Relaxed structures from a DFT study of a vacancy of O next to interstitial H in HfSiO4 (I41/amd)

They can include metastable forms, forms that only their symmetry keeps from distorting, and reference structures, such as a clean host or a free molecule. Many lattices were held, and may come from another functional. Learned potentials proposed many of the starting structures, and made any amorphous part.

A supercell with the defect (1 H, 30 Hf, 119 O and 30 Si atoms, charge -2, net moment 1 μB), relaxed in HSE06:
180
Lattice="9.8718 3.2906 8.9562 3.2906 -9.8718 -8.9562 -3.2906 9.8718 -8.9562" pbc="T T T"
O 0.017 0.409 -16.715
Si 0.006 1.642 -15.666
O 1.212 -1.662 -15.251
O 1.209 1.65 -14.567
Hf 3.289 1.646 -14.18
O 3.29 -0.43 -13.756
O 0.01 3.727 -13.097
Si 3.282 -1.652 -12.684
Hf 0 1.646 -12.687
O 2.071 -4.933 -12.273
O 2.08 1.646 -12.271
O 4.512 1.645 -12.274
O 2.068 -1.647 -11.602
O 4.5 -1.647 -11.606
Si 3.286 -4.942 -11.192
Si 3.296 1.644 -11.196
Hf 0.016 4.946 -11.198
O -0.007 0.439 -10.79
O 6.581 0.426 -10.785
O 0.001 2.864 -10.789
O 6.61 2.855 -10.782
O 3.265 -6.115 -10.069
O 3.294 -3.71 -10.125
O 3.292 0.428 -10.118
O 3.297 2.861 -10.121
Hf 3.344 -8.258 -9.728
Hf 3.277 -1.651 -9.7
Si 6.581 1.639 -9.7
Si -0.004 1.651 -9.704
Hf 3.325 4.939 -9.711
O 1.202 -1.643 -9.287
O 5.364 -1.646 -9.29
O -1.206 4.94 -9.303
O 1.227 4.944 -9.305
O 5.387 4.938 -9.295
O 5.367 -4.931 -8.609
O 1.217 1.646 -8.641
O 7.766 1.595 -8.588
O 5.355 1.65 -8.636
O -1.226 8.238 -8.627
Hf 3.29 -4.949 -8.21
Si 6.578 -1.652 -8.21
Hf 3.281 1.647 -8.216
Si 0.012 4.948 -8.226
Si 6.602 4.94 -8.221
O 3.293 -7.005 -7.766
O 3.285 -2.862 -7.804
O 3.281 -0.438 -7.796
O 3.304 3.731 -7.808
O 3.295 6.156 -7.811
O 0.007 3.731 -7.158
O 6.589 -2.866 -7.132
O 6.571 -0.443 -7.123
O 6.6 3.722 -7.139
O 0.001 6.161 -7.145
O 6.605 6.151 -7.134
Hf 6.585 -4.945 -6.712
Si 3.283 -1.654 -6.715
Hf 6.569 1.641 -6.708
Hf -0.008 1.655 -6.683
Si 3.296 4.946 -6.726
Hf -0.008 8.234 -6.717
O 2.083 1.666 -6.352
O 2.08 -4.926 -6.295
O 4.513 -4.923 -6.292
O 4.498 1.636 -6.333
O 8.651 1.631 -6.29
O 2.074 8.222 -6.305
O 4.506 8.207 -6.299
O 2.079 4.956 -5.653
O 4.515 4.958 -5.654
O 2.07 -1.671 -5.635
O 4.505 -1.665 -5.644
O 8.656 -1.656 -5.634
O 8.66 4.931 -5.626
Si 3.279 1.648 -5.251
Si 3.296 -4.927 -5.218
Hf 6.574 -1.642 -5.223
Si 9.869 1.639 -5.216
Hf 0.001 4.914 -5.238
Hf 6.581 4.931 -5.23
Si 3.288 8.217 -5.224
O -0.04 2.88 -4.88
O 6.602 -6.149 -4.798
O 6.603 -3.721 -4.81
O 6.554 0.434 -4.815
O 0.055 0.465 -4.822
O 6.557 2.855 -4.821
O -0.008 7.016 -4.816
O 6.586 7.015 -4.816
O 3.272 0.396 -4.225
O 3.317 2.898 -4.227
O 3.298 -3.719 -4.129
O 9.914 -3.726 -4.141
O 9.874 0.425 -4.138
O 9.877 2.858 -4.143
O 3.284 7.009 -4.136
O 3.288 9.434 -4.145
Si 6.625 -4.931 -3.722
Hf 3.286 -1.626 -3.715
Hf 9.88 -1.647 -3.73
Si 6.526 1.648 -3.712
Si 0.351 1.729 -3.686
Hf 3.284 4.916 -3.73
Si 6.586 8.232 -3.736
O 5.373 -1.656 -3.327
O 1.198 -1.647 -3.291
O 7.8 -1.646 -3.32
O 1.199 4.947 -3.334
O 5.364 4.941 -3.324
O 7.791 4.937 -3.324
O 5.4 -4.933 -2.651
O 7.848 -4.932 -2.652
O 7.801 1.645 -2.69
O 5.368 8.219 -2.656
O 7.802 8.215 -2.657
O 5.354 1.651 -2.614
Hf 2.722 1.644 -2.408
Hf 9.997 -4.938 -2.256
Si 6.583 -1.647 -2.242
H 1.155 0.676 -2.176
Hf 9.842 1.646 -2.233
Si 6.576 4.934 -2.243
Hf 3.289 8.214 -2.239
O 3.27 -0.434 -1.859
O 3.197 3.727 -1.865
O 3.301 -2.859 -1.814
O 9.896 -2.862 -1.829
O 9.867 -0.438 -1.825
O 3.3 6.15 -1.814
O 6.584 -2.864 -1.166
O 6.594 -0.447 -1.152
O 6.594 3.732 -1.156
O 6.574 6.15 -1.165
O 6.585 10.254 -1.167
Si 3.28 -1.617 -0.757
Hf 6.51 1.644 -0.787
Si 3.272 4.907 -0.758
Si 9.874 -1.65 -0.743
Hf 6.586 8.212 -0.747
O 11.097 -4.931 -0.357
O 8.647 1.646 -0.356
O 2.09 1.68 -0.287
O 4.502 8.225 -0.335
O 4.618 1.645 -0.145
O 8.659 -1.663 0.334
O 4.494 -1.62 0.333
O 11.08 -1.628 0.346
O 4.496 4.897 0.324
O 8.653 4.949 0.325
Hf 6.578 -1.633 0.742
Si 9.846 1.648 0.741
Hf 6.584 4.914 0.741
Si 3.322 1.652 0.762
Hf 6.561 11.506 0.76
O 6.636 0.407 1.187
O 6.631 2.871 1.179
O 6.577 7.001 1.157
O 6.576 9.425 1.158
O 9.853 0.437 1.825
O 9.856 2.864 1.821
O 3.259 0.435 1.858
O 3.268 2.86 1.867
Hf 9.872 -1.631 2.246
Si 6.596 1.642 2.233
Si 6.577 8.214 2.238
O 7.788 4.935 2.63
O 5.371 4.934 2.665
O 5.375 1.645 3.314
O 7.796 1.65 3.336
O 7.79 8.231 3.316
Hf 9.873 1.705 3.746
Si 6.602 4.933 3.731
O 9.874 -0.424 4.144
O 6.622 3.723 4.817
Hf 6.588 1.64 5.217
O 8.65 1.627 5.634
O 8.846 4.935 6.296
Si 9.842 1.622 6.738
O 9.706 2.76 7.89
